Relaxed structures from a DFT study of these cases:
- H2 adsorbed on a full inhibitor layer of trimethoxy(propyl)silane (bound by Si(nPr)(OMe)3 + H* → SiC5H13O2* + CH4O; 1.6 per nm²) on amorphous Ta2O5 with 4.7 OH per nm²
- the reaction C5H13O3Si* + H2 → C5H14O3Si + H* at a full inhibitor layer of trimethoxy(propyl)silane (bound by Si(nPr)(OMe)3 + H* → SiC5H13O2* + CH4O; 1.6 per nm²) on amorphous Ta2O5 with 4.7 OH per nm²
- the reaction C5H13O2Si* + H2 → C5H14O2Si + H* at a full inhibitor layer of trimethoxy(propyl)silane (bound by Si(nPr)(OMe)3 + H* → SiC5H13O2* + CH4O; 1.6 per nm²) on amorphous Ta2O5 with 4.7 OH per nm²

They can include metastable forms and reference structures, such as a clean host or a free molecule. Learned potentials proposed many of the starting structures, and made any amorphous part.

A slab (C10H38O70Si2Ta24), relaxed in r2SCAN+rVV10 with the first 49 atoms held:
144
Lattice="11.1278 0 0 -0.443 11.4116 0 0 0 32.5" pbc="T T F"
H 3.724 9.519 6
H 2.882 7.387 6.176
O 2.842 9.295 6.318
O 2.924 6.495 6.567
H 0.595 9.244 6.573
H 1.854 0.684 7.546
O 0.745 9.534 7.479
H 6.773 5.905 7.679
O 9.882 7.999 7.74
O 7.698 6.181 7.752
O 4.599 10.291 7.785
O 2.536 0.328 8.125
O 4.84 5.154 8.054
Ta 2.679 9.712 8.248
Ta 3.183 6.081 8.387
O 7.596 0.341 8.471
O 9.711 10.951 8.577
H 5.228 4.593 8.747
O 1.61 5.16 8.701
O 10.525 2.332 8.774
O 10.202 5.142 8.752
Ta 9.133 6.652 8.841
O 3.209 7.957 8.753
Ta 5.841 0.005 9.033
O 1.934 2.64 8.963
Ta 10.502 9.309 9.037
O 4.866 1.625 9.154
Ta 9.224 1.087 9.33
Ta 0.371 3.85 9.551
O 7.918 2.576 9.663
O 1.227 9.525 9.707
Ta 3.028 1.444 9.814
O 8.508 8.423 9.819
O 3.427 10.754 9.916
O -0.254 7.551 10.129
O 3.652 5.793 10.381
O 8.093 5.995 10.474
O 5.946 4.169 10.618
O 5.814 10.594 10.649
Ta 7.89 4.029 10.814
O 9.86 3.814 10.904
O 9.649 0.663 11.041
O 5.704 8.032 10.97
O 10.435 9.963 11.014
O 1.763 1.004 11.234
O 3.557 2.826 11.165
O 1.224 3.877 11.188
Ta 7.494 7.897 11.373
O 2.809 8.551 11.393
Ta 4.322 4.607 11.557
Ta 0.803 8.416 11.563
Ta 4.37 9.516 11.598
Ta -0.203 11.4 12.212
O 1.278 6.795 12.498
O 7.69 9.403 12.477
O 3.788 11.195 12.529
O -0.044 2.017 12.56
O 8.001 3.52 12.583
Ta 1.948 2.712 12.712
O 10.218 8.093 12.711
O 1.007 9.982 12.713
Ta 10.042 3.603 12.947
O 5.386 5.454 12.911
O 2.916 4.618 12.969
O 9.96 5.441 12.981
O 7.692 6.827 13.002
O 4.808 8.974 13.345
O 3.572 2.304 13.687
O 9.726 11.078 13.687
O 1.648 0.875 13.76
O 0.763 3.921 13.784
Ta 3.508 0.396 14.097
Ta 1.732 5.807 14.097
Ta 9.641 7.029 14.091
O 7.256 0.046 14.206
Ta 8.191 10.185 14.167
Ta 6.503 5.913 14.343
O 3.001 7.136 14.54
O 9.405 3.177 14.732
O 0.129 6.638 14.949
O 8.673 8.501 14.978
O 2.932 10.072 15.009
O 8.371 5.698 15.139
Ta 4.077 8.57 15.14
O 5.64 7.189 15.267
O 4.885 0.816 15.434
O 6.345 4.334 15.403
H 0.416 2.381 15.715
O 2.106 4.921 15.81
Ta 8.134 3.802 15.935
O 5.675 9.715 15.876
H -0.023 11.276 15.872
Ta 6.607 0.398 16.058
O 8.099 10.84 16.159
O 7.413 2.093 16.333
H 2.513 1.208 16.477
H 6.085 9.202 16.6
C 0.754 2.445 16.751
H 4.301 3.819 16.818
H 8.395 10.3 16.897
C 0.373 11.33 16.888
O 3.732 8.212 17.028
C 1.597 1.212 17.088
Si 1.535 4.104 17.085
H 0.989 10.444 17.055
H 7.65 7.101 17.253
H 10.968 2.403 17.36
H 1.279 6.817 17.524
O 8.87 4.298 17.574
H 10.654 11.302 17.579
H 9.827 4.543 17.721
C 4.048 3.555 17.849
O 0.309 4.982 17.79
O 6.349 0.085 17.893
H 6.33 6.091 17.868
H 10.667 6.888 17.858
H 4.151 2.473 17.974
H 3.05 10.787 18.013
H 1.958 1.28 18.119
C 0.469 6.371 18.105
C 6.944 6.973 18.074
O 2.729 3.976 18.198
O 6.15 8.157 18.18
Si 4.522 8.194 18.444
H 4.756 4.046 18.523
H 5.53 10.786 18.453
H 3.62 5.984 18.959
H 7.493 6.815 19.003
C 3.186 10.439 19.039
O 4.395 9.685 19.149
H 0.676 6.475 19.172
H 2.317 9.84 19.33
C 3.867 6.872 19.549
H 3.265 11.297 19.706
H 2.894 7.245 19.9
H 9.854 4.854 20.342
H 5.676 6.073 20.422
H 9.6 5.346 20.837
C 4.723 6.49 20.761
H 3.759 4.579 21.081
H 4.973 7.384 21.341
C 4.019 5.473 21.651
H 3.09 5.886 22.052
H 4.645 5.172 22.493

A slab (C10H36O70Si2Ta24), relaxed in r2SCAN+rVV10 with the first 49 atoms held:
142
Lattice="11.1278 0 0 -0.443 11.4116 0 0 0 32.5" pbc="T T F"
H 3.724 9.519 6
H 2.882 7.387 6.176
O 2.842 9.295 6.318
O 2.924 6.495 6.567
H 0.595 9.244 6.573
H 1.854 0.684 7.546
O 0.745 9.534 7.479
H 6.773 5.905 7.679
O 9.882 7.999 7.74
O 7.698 6.181 7.752
O 4.599 10.291 7.785
O 2.536 0.328 8.125
O 4.84 5.154 8.054
Ta 2.679 9.712 8.248
Ta 3.183 6.081 8.387
O 7.596 0.341 8.471
O 9.711 10.951 8.577
H 5.228 4.593 8.747
O 1.61 5.16 8.701
O 10.525 2.332 8.774
O 10.202 5.142 8.752
Ta 9.133 6.652 8.841
O 3.209 7.957 8.753
Ta 5.841 0.005 9.033
O 1.934 2.64 8.963
Ta 10.502 9.309 9.037
O 4.866 1.625 9.154
Ta 9.224 1.087 9.33
Ta 0.371 3.85 9.551
O 7.918 2.576 9.663
O 1.227 9.525 9.707
Ta 3.028 1.444 9.814
O 8.508 8.423 9.819
O 3.427 10.754 9.916
O -0.254 7.551 10.129
O 3.652 5.793 10.381
O 8.093 5.995 10.474
O 5.946 4.169 10.618
O 5.814 10.594 10.649
Ta 7.89 4.029 10.814
O 9.86 3.814 10.904
O 9.649 0.663 11.041
O 5.704 8.032 10.97
O 10.435 9.963 11.014
O 1.763 1.004 11.234
O 3.557 2.826 11.165
O 1.224 3.877 11.188
Ta 7.494 7.897 11.373
O 2.809 8.551 11.393
Ta 4.322 4.607 11.556
Ta 0.803 8.418 11.562
Ta 4.371 9.514 11.597
Ta -0.204 11.402 12.212
O 1.277 6.795 12.497
O 7.689 9.403 12.478
O 3.784 11.188 12.53
O -0.045 2.021 12.558
O 8.002 3.522 12.585
Ta 1.947 2.711 12.714
O 10.211 8.092 12.702
O 1.005 9.981 12.714
O 5.382 5.466 12.904
Ta 10.04 3.603 12.954
O 2.916 4.614 12.974
O 9.97 5.439 12.979
O 7.693 6.824 12.997
O 4.812 8.972 13.345
O 3.575 2.291 13.676
O 9.725 11.082 13.688
O 1.641 0.872 13.76
O 0.769 3.915 13.802
Ta 3.5 0.388 14.096
Ta 1.731 5.809 14.092
Ta 9.637 7.029 14.083
O 7.249 0.038 14.206
Ta 8.191 10.185 14.165
Ta 6.502 5.914 14.338
O 3.011 7.133 14.515
O 9.401 3.185 14.735
O 0.129 6.654 14.935
O 8.674 8.501 14.977
O 2.932 10.061 15.016
O 8.367 5.697 15.134
Ta 4.08 8.56 15.135
O 5.657 7.2 15.261
O 4.874 0.804 15.436
O 6.332 4.331 15.39
O 2.093 4.989 15.846
H 0.312 0.091 15.92
H 0.199 2.572 15.936
Ta 8.108 3.8 15.932
O 5.651 9.722 15.891
Ta 6.596 0.393 16.056
O 8.09 10.832 16.158
H 2.427 1.487 16.293
O 7.416 2.083 16.321
H 6.078 9.206 16.607
C 0.858 0.088 16.865
C 0.692 2.605 16.912
H 8.377 10.289 16.897
H 1.07 10.627 16.868
C 1.623 1.396 17.037
O 3.739 8.153 17.024
Si 1.442 4.29 17.139
H 7.718 7.187 17.252
H 1.185 7.01 17.477
H 11.011 2.5 17.648
O 8.797 4.312 17.587
H 10.553 7.128 17.643
H 9.728 4.658 17.704
O 0.153 5.203 17.694
H -0.316 11.389 17.672
H 6.401 6.158 17.837
O 6.361 0.093 17.9
H 3.102 10.794 17.866
H 2.143 1.41 18
C 0.313 6.596 17.988
C 6.995 7.049 18.056
O 6.181 8.223 18.141
O 2.598 4.268 18.302
Si 4.551 8.197 18.424
H 5.533 10.795 18.451
C 3.151 10.441 18.897
H 7.524 6.899 18.999
H 0.419 6.729 19.068
O 4.348 9.689 19.108
H 2.262 9.839 19.11
H 4.275 5.888 19.162
H 1.497 3.043 19.596
C 2.289 3.8 19.603
C 4.086 6.868 19.613
H 3.173 11.297 19.571
H 2.998 6.902 19.755
H 3.188 3.358 20.037
H 1.964 4.627 20.243
H 5.882 6.999 20.814
C 4.798 7.003 20.966
H 4.563 7.978 21.405
H 4.697 4.916 21.543
C 4.426 5.896 21.944
H 3.35 5.89 22.135
H 4.936 6.02 22.901

A slab (C5H24O67SiTa24), relaxed in r2SCAN+rVV10 with the first 49 atoms held:
121
Lattice="11.1278 0 0 -0.443 11.4116 0 0 0 32.5" pbc="T T F"
H 3.724 9.519 6
H 2.882 7.387 6.176
O 2.842 9.295 6.318
O 2.924 6.495 6.567
H 0.595 9.244 6.573
H 1.854 0.684 7.546
O 0.745 9.534 7.479
H 6.773 5.905 7.679
O 9.882 7.999 7.74
O 7.698 6.181 7.752
O 4.599 10.291 7.785
O 2.536 0.328 8.125
O 4.84 5.154 8.054
Ta 2.679 9.712 8.248
Ta 3.183 6.081 8.387
O 7.596 0.341 8.471
O 9.711 10.951 8.577
H 5.228 4.593 8.747
O 1.61 5.16 8.701
O 10.525 2.332 8.774
O 10.202 5.142 8.752
Ta 9.133 6.652 8.841
O 3.209 7.957 8.753
Ta 5.841 0.005 9.033
O 1.934 2.64 8.963
Ta 10.502 9.309 9.037
O 4.866 1.625 9.154
Ta 9.224 1.087 9.33
Ta 0.371 3.85 9.551
O 7.918 2.576 9.663
O 1.227 9.525 9.707
Ta 3.028 1.444 9.814
O 8.508 8.423 9.819
O 3.427 10.754 9.916
O -0.254 7.551 10.129
O 3.652 5.793 10.381
O 8.093 5.995 10.474
O 5.946 4.169 10.618
O 5.814 10.594 10.649
Ta 7.89 4.029 10.814
O 9.86 3.814 10.904
O 9.649 0.663 11.041
O 5.704 8.032 10.97
O 10.435 9.963 11.014
O 1.763 1.004 11.234
O 3.557 2.826 11.165
O 1.224 3.877 11.188
Ta 7.494 7.897 11.373
O 2.809 8.551 11.393
Ta 0.816 8.434 11.547
Ta 4.317 4.607 11.553
Ta 4.373 9.513 11.596
Ta -0.212 11.401 12.221
O 1.281 6.801 12.414
O 7.696 9.388 12.49
O 3.781 11.18 12.52
O -0.04 2.025 12.559
O 8.012 3.527 12.592
Ta 1.965 2.7 12.72
O 10.238 8.084 12.749
O 1.006 9.993 12.715
O 5.383 5.488 12.878
Ta 10.035 3.583 12.968
O 2.906 4.597 12.959
O 10.018 5.422 13
O 7.717 6.808 13.002
O 4.821 8.963 13.333
O 3.587 2.265 13.654
O 9.704 11.08 13.689
O 1.63 0.871 13.777
O 0.791 3.88 13.87
Ta 1.635 5.764 14.02
Ta 3.478 0.354 14.086
Ta 9.63 7.017 14.102
Ta 8.18 10.174 14.185
O 6.772 11.409 14.222
Ta 6.499 5.901 14.321
O 2.934 7.139 14.42
O 9.388 3.144 14.741
O 0.119 6.584 14.976
O 8.661 8.48 14.988
O 2.896 10.038 14.983
Ta 4.011 8.498 15.084
O 8.347 5.661 15.157
O 5.612 7.153 15.25
O 6.31 4.255 15.284
O 4.829 0.776 15.449
H 2.331 5.156 15.594
Ta 8.046 3.729 15.897
O 5.597 9.681 15.9
Ta 6.533 0.324 16.073
O 8.052 10.793 16.182
O 7.376 2.029 16.33
H 5.976 9.167 16.639
O 3.64 8.102 16.95
H 8.334 10.236 16.911
H 7.563 7.119 17.354
O 8.621 4.259 17.62
H 9.292 4.926 17.79
H 6.202 6.088 17.82
H 2.662 10.419 17.835
O 6.268 0.033 17.915
C 6.797 6.957 18.114
O 6.002 8.139 18.214
Si 4.359 8.127 18.395
H 5.383 10.752 18.445
H 3.915 5.802 18.893
C 2.914 10.336 18.895
H 7.273 6.751 19.075
O 4.14 9.618 19.071
H 3.052 11.332 19.314
C 3.756 6.736 19.448
H 2.097 9.836 19.423
H 2.665 6.833 19.52
H 5.455 6.543 20.774
C 4.367 6.642 20.85
H 4.011 4.524 21.146
H 4.189 7.578 21.389
C 3.81 5.472 21.651
H 2.727 5.561 21.764
H 4.249 5.422 22.649
